Relaxed structures from a DFT study of one added water molecule (whole or as two hydroxyls) in amorphous In-Zn oxide (In:Zn = 2:1)

They can include metastable forms and reference structures, such as a clean host or a free molecule. Learned potentials proposed many of the starting structures, and made any amorphous part.

A periodic cell (H2In48O97Zn24), relaxed in r2SCAN:
171
Lattice="13.0295 0 0 0 13.0295 0 0 0 13.0295" pbc="T T T"
In 9.095 6.261 0.118
O 0.424 11.714 0.186
O 0.168 2.22 0.288
O 9.472 2.64 0.255
O 11.034 5.303 0.326
O 6.955 6.201 0.438
O 0.444 6.699 0.581
In 7.699 1.638 0.745
In 2.204 2.178 0.703
Zn 1.823 5.275 0.755
O 3.277 6.639 0.842
O 10.237 7.96 0.817
O 4.33 1.876 1.026
O 8.188 9.758 0.979
O 5.444 10.333 1.1
In 12.272 10.253 1.06
Zn 2.143 11.8 1.073
In 12.442 0.463 1.246
In 6.579 8.296 1.161
Zn 4.881 13.015 1.337
In 1.798 8.24 1.42
In 10.701 3.663 1.624
O 6.937 12.747 1.614
In 6.952 4.515 1.651
In 11.768 6.75 1.805
O 1.604 0.508 1.905
O 2.424 3.906 1.941
O 8.955 5.005 2.127
O 11.46 11.812 2.088
O 12.836 8.746 2.301
O 2.36 10.221 2.296
O 11.383 1.886 2.496
O 6.797 2.505 2.478
Zn 9.36 8.983 2.467
Zn 4.699 2.861 2.655
In 3.947 6.402 2.807
O 5.302 4.764 2.929
O 7.911 7.712 2.865
O 5.168 8.141 2.885
O 11.818 4.926 2.958
In 4.468 10.274 2.956
O 4.322 12.398 3.064
H 12.78 2.34 3.217
O 2.011 7.153 3.25
O 10.588 7.624 3.439
Zn 2.745 0.389 3.54
In 7.593 11.842 3.478
O 9.016 0.406 3.571
Zn 10.508 11.965 3.695
Zn 1.985 3.456 3.768
In 9.125 6.12 3.917
O 9.259 10.463 3.916
O 3.456 2.191 3.989
O 0.342 2.473 3.999
Zn 1.765 10.709 4.146
O 6.269 10.393 4.213
In 10.506 1.738 4.414
In 7.399 1.852 4.39
In 6.67 8.286 4.439
In 12.259 8.479 4.365
O 8.967 3.166 4.592
O 1.528 12.519 4.78
O 3.96 6.189 4.907
In 12.337 4.602 4.96
O 3.642 10.36 4.953
O 7.249 6.241 5.052
O 11.5 12.993 5.057
Zn 0.225 0.913 5.212
In 5.594 4.986 5.162
O 6.828 13.001 5.157
In 1.91 6.534 5.265
O 12.836 6.681 5.308
O 0.783 9.498 5.279
O 5.917 2.971 5.44
O 1.532 4.43 5.472
Zn 5.165 11.748 5.509
O 10.316 5.613 5.585
Zn 4.305 1.894 5.679
Zn 9.307 9.745 5.85
O 11.457 2.97 5.883
O 11.123 9.064 6.076
O 7.729 8.568 6.245
O 4.092 0.119 6.325
In 9.582 3.829 6.541
In 3.136 9.242 6.569
Zn 2.305 12.541 6.61
O 1.222 1.495 6.786
Zn 10.635 12.576 6.769
O 9.378 1.037 6.992
In 11.287 6.96 7.011
O 7.74 4.383 7.187
O 2.303 7.403 7.163
In 12.893 9.999 7.177
O 9.194 11.219 7.158
In 7.611 12.818 7.199
In 2.041 3.507 7.335
O 5.455 5.516 7.303
In 7.499 6.452 7.327
O 4.869 8.463 7.362
Zn 6.493 9.518 7.377
O 1.913 10.693 7.417
O 5.936 11.377 7.41
O 3.972 2.722 7.516
In 6.027 3.433 7.828
O 12.682 5.391 7.767
O 12.261 11.987 7.771
O 6.442 1.368 7.977
O 9.441 6.846 8
Zn 4.426 0.794 8.186
O 12.601 8.189 8.174
In 4.098 6.715 8.325
O 10.136 3.732 8.518
Zn 0.983 6.628 8.536
In 0.684 0.845 8.703
Zn 9.975 1.778 8.664
O 2.645 5.177 8.715
H 11.722 11.927 8.663
O 2.594 12.978 8.805
In 12.119 3.803 8.939
O 1.156 3.003 9.237
O 7.173 9.6 9.204
O 11.874 1.619 9.296
In 9.102 10.698 9.311
Zn 2.137 10.934 9.321
O 7.781 12.421 9.388
O 6.959 6.544 9.621
In 5.787 11.384 9.595
O 6.229 3.275 9.932
O 0.409 10.316 9.922
O 10.811 11.957 9.862
In 9.274 6.877 10.038
O 10.088 9.018 9.995
O 5.053 0.332 10.08
In 6.968 1.323 10.136
O 4.05 7.547 10.263
In 12.201 8.58 10.254
O 9.077 1.851 10.39
O 3.705 10.9 10.364
In 2.655 4.043 10.511
O 0.831 7.146 10.452
In 6.419 8.342 10.696
O 0.887 0.293 10.832
O 11.195 6.812 10.884
In 3.134 0.113 10.98
O 11.701 3.795 11.042
Zn 2.337 8.105 11.024
In 6.688 4.886 11.125
In 12.513 11.682 11.245
In 9.568 0.025 11.285
O 8.776 5.108 11.342
In 12.559 1.899 11.392
Zn 9.734 3.422 11.429
O 6.108 10.515 11.471
O 3.115 2.216 11.636
O 4.498 4.791 11.551
O 8.285 7.826 11.725
O 8.915 11.14 11.728
In 12.602 5.652 11.839
O 1.379 4.592 12.014
O 7.487 0.421 12.097
O 11.727 9.81 12.148
Zn 4.288 6.584 12.211
O 11.387 0.316 12.283
In 9.664 9.297 12.254
Zn 4.805 2.936 12.419
In 4.207 10.166 12.378
O 5.338 8.169 12.482
O 2.377 9.15 12.61
O 6.639 3.378 12.852
O 3.636 12.261 12.897
In 7.216 11.384 13.013

A periodic cell (H2In48O97Zn24), relaxed in HSE06:
171
Lattice="13.0295 0 0 0 13.0295 0 0 0 13.0295" pbc="T T T"
In 9.094 6.275 0.11
O 0.422 11.718 0.18
O 0.197 2.197 0.264
O 9.451 2.661 0.278
O 11.017 5.308 0.323
O 6.994 6.236 0.492
O 0.439 6.694 0.588
In 7.685 1.65 0.736
In 2.214 2.158 0.703
Zn 1.826 5.269 0.746
O 3.286 6.629 0.85
O 10.226 7.961 0.811
O 4.335 1.878 1.018
O 8.167 9.741 0.968
O 5.426 10.307 1.107
In 12.288 10.264 1.057
Zn 2.143 11.786 1.068
In 12.451 0.47 1.238
In 6.568 8.301 1.173
Zn 4.877 13.01 1.338
In 1.798 8.227 1.433
In 10.683 3.682 1.635
O 6.937 12.735 1.61
In 6.969 4.524 1.652
In 11.757 6.753 1.784
O 1.608 0.501 1.893
O 2.413 3.884 1.925
O 11.479 11.821 2.077
O 8.955 5.003 2.163
O 12.832 8.748 2.286
O 2.363 10.21 2.303
O 11.387 1.904 2.475
O 6.807 2.505 2.47
Zn 9.351 8.989 2.46
Zn 4.698 2.874 2.645
In 3.963 6.405 2.809
O 5.319 4.771 2.916
O 11.835 4.933 2.938
O 7.912 7.733 2.898
O 5.177 8.138 2.906
In 4.462 10.271 2.961
O 4.307 12.383 3.057
H 12.784 2.323 3.217
O 2.037 7.158 3.259
O 10.596 7.613 3.416
Zn 2.74 0.391 3.537
In 7.591 11.848 3.482
O 9.012 0.402 3.558
Zn 10.504 11.974 3.669
Zn 1.98 3.437 3.761
In 9.114 6.152 3.918
O 9.251 10.473 3.91
O 3.466 2.19 3.985
O 0.352 2.44 3.989
O 6.265 10.403 4.207
Zn 1.774 10.703 4.156
In 10.51 1.738 4.382
In 7.396 1.846 4.378
In 6.673 8.303 4.446
In 12.25 8.449 4.352
O 8.963 3.124 4.611
O 1.536 12.517 4.786
In 12.323 4.619 4.935
O 3.945 6.124 4.891
O 3.644 10.323 4.967
O 7.242 6.25 5.058
O 11.482 13.007 5.05
Zn 0.222 0.903 5.224
In 5.608 4.987 5.163
O 0.724 9.521 5.248
O 6.842 13.005 5.16
In 1.916 6.512 5.257
O 12.845 6.67 5.303
O 5.927 2.978 5.426
O 1.515 4.42 5.477
Zn 5.172 11.742 5.518
O 10.302 5.624 5.577
Zn 4.321 1.888 5.672
O 11.449 2.989 5.829
Zn 9.297 9.737 5.851
O 11.1 9.013 6.055
O 4.096 0.114 6.326
O 7.701 8.567 6.254
In 9.587 3.828 6.522
In 3.147 9.241 6.6
Zn 2.305 12.541 6.615
O 1.225 1.49 6.804
Zn 10.62 12.563 6.759
O 9.372 1.006 7.028
In 11.272 6.96 7.016
O 2.307 7.398 7.136
In 12.882 9.977 7.13
O 7.748 4.378 7.179
O 9.176 11.202 7.166
In 7.61 12.812 7.209
In 2.063 3.511 7.324
O 5.467 5.523 7.312
In 7.502 6.435 7.328
O 4.85 8.466 7.417
Zn 6.484 9.511 7.413
O 1.901 10.673 7.417
O 5.94 11.379 7.43
O 3.986 2.729 7.5
O 12.231 11.915 7.742
In 6.043 3.425 7.816
O 12.646 5.42 7.802
O 6.448 1.365 7.977
O 9.43 6.84 8.012
Zn 4.438 0.794 8.183
O 12.58 8.213 8.168
In 4.097 6.706 8.343
O 10.159 3.708 8.48
Zn 0.972 6.649 8.527
H 11.736 11.871 8.63
In 0.731 0.903 8.736
Zn 9.995 1.767 8.678
O 2.656 5.169 8.706
O 2.599 12.981 8.816
In 12.118 3.814 8.949
O 1.167 3.034 9.215
O 7.173 9.614 9.233
O 11.907 1.63 9.301
In 9.107 10.711 9.313
Zn 2.125 10.951 9.321
O 7.776 12.415 9.396
O 6.952 6.551 9.639
In 5.79 11.389 9.614
O 6.266 3.266 9.911
O 10.803 11.961 9.885
In 9.285 6.883 10.042
O 10.086 9.036 9.994
O 0.428 10.31 9.987
O 5.062 0.335 10.081
In 6.982 1.315 10.13
In 12.189 8.599 10.246
O 3.989 7.519 10.276
O 9.088 1.84 10.402
O 0.799 7.168 10.439
O 3.707 10.909 10.367
In 2.652 4.058 10.509
In 6.461 8.349 10.717
O 0.893 0.3 10.833
O 11.19 6.832 10.895
In 3.152 0.113 10.986
O 11.707 3.797 11.042
Zn 2.293 8.131 11.029
In 6.691 4.876 11.092
In 12.51 11.692 11.249
In 9.569 0.02 11.299
O 8.765 5.117 11.342
In 12.548 1.894 11.394
Zn 9.726 3.425 11.45
O 4.514 4.792 11.527
O 6.105 10.53 11.487
O 3.11 2.225 11.629
O 8.312 7.83 11.711
In 12.592 5.669 11.836
O 8.915 11.15 11.762
O 1.378 4.638 11.985
O 7.491 0.434 12.102
Zn 4.271 6.596 12.191
O 11.712 9.826 12.165
O 11.386 0.327 12.284
In 9.667 9.306 12.254
Zn 4.799 2.959 12.424
In 4.212 10.161 12.376
O 5.362 8.161 12.464
O 2.4 9.138 12.639
O 6.637 3.409 12.858
O 3.637 12.254 12.89
In 7.218 11.381 13.023

A periodic cell (H2In48O97Zn24), relaxed in r2SCAN:
171
Lattice="13.0295 0 0 0 13.0295 0 0 0 13.0295" pbc="T T T"
In 9.003 6.287 0.138
O 0.418 11.761 0.068
O 0.162 2.246 0.216
O 9.46 2.658 0.321
O 10.984 5.345 0.318
O 6.804 6.237 0.5
O 0.418 6.717 0.589
In 2.18 2.2 0.675
In 7.689 1.624 0.765
Zn 1.767 5.273 0.778
O 10.164 7.981 0.808
O 3.255 6.588 0.937
O 4.291 1.938 1.004
O 8.127 9.787 0.992
In 12.313 10.299 0.978
Zn 2.106 11.854 1.036
O 5.389 10.307 1.09
In 12.419 0.497 1.164
In 6.506 8.354 1.21
Zn 4.823 0.043 1.307
In 1.781 8.248 1.397
In 10.7 3.715 1.645
In 6.92 4.499 1.644
O 6.85 12.746 1.577
In 11.721 6.816 1.783
O 1.55 0.537 1.884
O 2.305 3.892 1.972
O 11.47 11.841 2.022
O 8.907 5.07 2.131
O 2.312 10.247 2.23
O 12.788 8.794 2.269
O 11.483 1.951 2.524
O 6.738 2.506 2.459
Zn 9.295 9.012 2.465
Zn 4.627 2.893 2.653
O 5.276 4.774 2.924
O 11.855 4.983 2.919
In 3.896 6.416 2.897
O 7.816 7.794 2.936
In 4.424 10.33 2.937
O 5.087 8.164 2.954
O 4.239 12.446 3.014
H 12.698 2.141 3.302
O 1.997 7.277 3.302
O 8.961 0.436 3.361
O 10.551 7.667 3.434
In 7.578 11.836 3.415
Zn 2.655 0.419 3.55
Zn 10.484 11.938 3.61
Zn 1.906 3.484 3.804
In 9.02 6.236 3.918
O 9.234 10.482 3.891
O 3.384 2.221 3.975
O 0.395 2.16 4.054
Zn 1.74 10.669 4.09
O 6.231 10.435 4.192
In 10.432 1.662 4.36
In 7.339 1.829 4.352
In 12.192 8.613 4.355
O 8.929 3.108 4.574
In 6.537 8.318 4.56
H 12.922 2.491 4.848
O 1.591 12.446 4.83
O 3.795 5.939 4.925
O 3.616 10.402 4.908
In 12.162 4.848 4.965
O 11.318 12.929 5.048
In 5.57 4.946 5.144
O 7.181 6.248 5.073
O 6.897 12.975 5.149
In 1.805 6.534 5.256
O 12.755 6.826 5.324
O 0.749 9.551 5.282
O 5.875 2.93 5.42
O 1.326 4.444 5.421
Zn 5.217 11.747 5.502
Zn 0.1 0.338 5.594
O 11.506 3.009 5.641
O 10.212 5.661 5.587
Zn 4.21 1.905 5.66
Zn 9.301 9.805 5.84
O 11.104 9.133 6.104
O 7.806 8.578 6.224
O 4.129 0.115 6.288
In 3.204 9.171 6.449
In 9.575 3.769 6.483
Zn 2.45 12.319 6.628
O 1.072 1.639 6.751
O 5.046 8.286 6.835
O 9.418 1.032 7.027
In 11.245 7.067 7.04
Zn 10.708 12.544 7.014
O 2.319 7.397 7.114
O 7.747 4.329 7.178
In 12.942 10.091 7.234
O 9.193 11.233 7.197
In 7.636 12.814 7.202
In 1.958 3.513 7.321
O 5.473 5.449 7.274
In 7.521 6.402 7.311
O 12.615 12.192 7.343
Zn 6.524 9.481 7.368
O 5.929 11.334 7.397
O 3.912 2.728 7.48
O 2.061 10.542 7.454
O 12.661 5.444 7.73
In 6.004 3.387 7.776
O 6.424 1.342 7.952
O 9.429 6.852 8.023
Zn 4.388 0.806 8.161
In 4.121 6.702 8.164
O 12.62 8.229 8.164
O 10.178 3.73 8.423
Zn 0.979 6.663 8.525
In 0.615 0.757 8.594
Zn 9.976 1.793 8.706
O 2.646 5.207 8.682
O 2.569 12.952 8.701
In 12.13 3.85 8.931
O 7.132 9.583 9.202
O 11.877 1.659 9.27
O 1.132 3.051 9.276
In 9.079 10.71 9.33
Zn 2.11 10.893 9.343
O 7.72 12.416 9.396
O 6.984 6.513 9.586
In 5.75 11.382 9.58
O 0.287 10.407 9.738
O 10.682 12.068 9.816
O 6.137 3.242 9.894
O 4.189 7.803 9.929
O 10.073 9.026 10.013
O 5.012 0.34 10.052
In 6.932 1.315 10.118
In 9.264 6.909 10.058
In 12.234 8.598 10.247
O 9.024 1.916 10.402
O 0.911 7.2 10.437
O 3.655 10.955 10.385
In 2.639 4.084 10.491
In 6.317 8.303 10.647
O 0.876 0.289 10.745
O 11.234 6.812 10.813
In 3.088 0.127 10.931
O 11.674 3.822 11.033
In 6.695 4.847 11.019
Zn 2.555 7.988 10.954
In 12.404 11.743 11.11
In 9.52 0.063 11.281
In 12.601 1.931 11.307
O 8.751 5.118 11.372
Zn 9.735 3.433 11.493
O 4.521 4.836 11.54
O 6.052 10.507 11.46
O 3.107 2.244 11.602
O 8.228 7.827 11.731
O 8.885 11.157 11.748
In 12.586 5.662 11.841
O 1.378 4.631 12.014
O 7.462 0.442 12.091
O 11.708 9.837 12.089
O 11.367 0.378 12.23
In 9.628 9.311 12.242
Zn 4.809 2.934 12.37
In 4.149 10.184 12.37
O 5.27 8.158 12.465
O 2.386 9.059 12.55
Zn 4.574 6.406 12.6
O 6.64 3.387 12.824
O 3.61 12.297 12.875
In 7.165 11.393 12.982

A periodic cell (H2In48O97Zn24), relaxed in HSE06:
171
Lattice="13.0295 0 0 0 13.0295 0 0 0 13.0295" pbc="T T T"
In 9.008 6.297 0.118
O 0.411 11.755 0.073
O 0.199 2.212 0.186
O 9.442 2.671 0.331
O 10.969 5.346 0.311
O 6.876 6.256 0.527
O 0.408 6.715 0.592
In 2.192 2.172 0.687
In 7.67 1.642 0.75
Zn 1.755 5.262 0.777
O 10.158 7.982 0.792
O 3.25 6.578 0.946
O 4.296 1.934 1.004
O 8.111 9.768 0.976
In 12.306 10.305 0.979
Zn 2.101 11.835 1.04
O 5.375 10.294 1.095
In 12.428 0.499 1.155
In 6.512 8.347 1.198
Zn 4.819 0.027 1.307
In 1.774 8.238 1.413
In 10.678 3.729 1.648
In 6.935 4.512 1.646
O 6.859 12.741 1.572
In 11.71 6.82 1.761
O 1.552 0.525 1.884
O 2.281 3.867 1.96
O 11.485 11.851 2.018
O 8.913 5.052 2.163
O 2.322 10.229 2.242
O 12.783 8.797 2.255
Zn 9.296 9.016 2.449
O 11.483 1.968 2.497
O 6.756 2.511 2.457
Zn 4.641 2.897 2.651
O 5.29 4.783 2.912
O 11.848 4.996 2.902
In 3.921 6.431 2.892
O 7.843 7.787 2.93
In 4.426 10.317 2.942
O 5.123 8.159 2.956
O 4.233 12.421 3.01
H 12.713 2.147 3.296
O 2.022 7.274 3.307
O 8.963 0.436 3.37
O 10.56 7.655 3.411
In 7.575 11.853 3.419
Zn 2.662 0.41 3.551
Zn 10.475 11.956 3.593
Zn 1.913 3.464 3.806
In 9.031 6.238 3.913
O 9.223 10.495 3.876
O 3.398 2.214 3.973
O 0.383 2.163 4.054
Zn 1.761 10.652 4.111
O 6.236 10.444 4.181
In 10.446 1.673 4.328
In 7.347 1.832 4.348
In 12.183 8.58 4.347
In 6.595 8.339 4.516
O 8.938 3.078 4.598
H 12.894 2.504 4.832
O 1.605 12.439 4.839
In 12.162 4.864 4.937
O 3.813 5.935 4.906
O 3.63 10.337 4.924
O 11.316 12.952 5.035
In 5.584 4.959 5.144
O 7.188 6.261 5.074
O 6.908 12.986 5.15
In 1.827 6.514 5.251
O 12.779 6.814 5.321
O 0.676 9.588 5.255
O 5.889 2.947 5.401
O 1.337 4.437 5.432
Zn 5.229 11.738 5.512
Zn 0.105 0.331 5.586
O 11.513 3.031 5.597
O 10.219 5.667 5.576
Zn 4.242 1.896 5.653
Zn 9.291 9.803 5.84
O 11.073 9.085 6.079
O 7.768 8.596 6.218
O 4.137 0.107 6.287
In 9.587 3.781 6.471
In 3.23 9.165 6.509
Zn 2.453 12.32 6.636
O 1.066 1.63 6.764
In 11.233 7.07 7.045
O 5.011 8.29 7.009
Zn 10.697 12.541 6.985
O 9.408 1.006 7.055
O 2.322 7.382 7.101
O 7.755 4.329 7.163
In 12.933 10.091 7.196
O 9.187 11.222 7.208
In 7.635 12.813 7.212
In 1.976 3.49 7.32
O 5.474 5.446 7.279
In 7.51 6.387 7.317
O 12.604 12.175 7.339
Zn 6.52 9.481 7.402
O 2.044 10.528 7.448
O 5.939 11.342 7.414
O 3.927 2.727 7.465
In 6.021 3.385 7.77
O 12.618 5.477 7.77
O 6.431 1.345 7.952
O 9.411 6.853 8.022
Zn 4.395 0.807 8.156
In 4.116 6.676 8.209
O 12.59 8.268 8.152
O 10.204 3.704 8.387
Zn 0.963 6.687 8.509
In 0.607 0.748 8.593
Zn 9.985 1.784 8.716
O 2.652 5.184 8.684
O 2.559 12.952 8.7
In 12.135 3.85 8.934
O 7.125 9.597 9.237
O 11.892 1.659 9.278
O 1.129 3.062 9.255
In 9.079 10.727 9.335
Zn 2.095 10.915 9.337
O 7.712 12.414 9.402
O 6.976 6.512 9.591
In 5.753 11.387 9.599
O 0.291 10.41 9.787
O 6.179 3.242 9.881
O 10.672 12.067 9.853
O 5.01 0.341 10.048
O 4.174 7.731 9.998
O 10.066 9.045 10.008
In 6.939 1.31 10.113
In 9.264 6.922 10.052
In 12.217 8.619 10.236
O 9.029 1.903 10.411
O 0.882 7.233 10.413
O 3.653 10.954 10.383
In 2.619 4.078 10.49
In 6.317 8.293 10.649
O 0.877 0.283 10.736
O 11.222 6.838 10.825
In 3.091 0.126 10.929
O 11.684 3.821 11.028
In 6.697 4.844 11.011
Zn 2.513 8.005 10.965
In 12.401 11.745 11.124
In 9.519 0.063 11.304
In 12.597 1.92 11.301
O 8.745 5.125 11.361
Zn 9.73 3.437 11.498
O 4.527 4.835 11.524
O 6.043 10.525 11.477
O 3.098 2.249 11.601
O 8.24 7.833 11.706
In 12.569 5.676 11.833
O 8.886 11.171 11.783
O 1.372 4.686 11.985
O 7.459 0.454 12.094
O 11.688 9.849 12.104
O 11.368 0.386 12.235
In 9.622 9.315 12.23
Zn 4.796 2.957 12.38
In 4.153 10.187 12.371
Zn 4.501 6.435 12.542
O 5.296 8.147 12.466
O 2.413 9.049 12.582
O 6.631 3.41 12.836
O 3.598 12.293 12.867
In 7.165 11.388 12.99
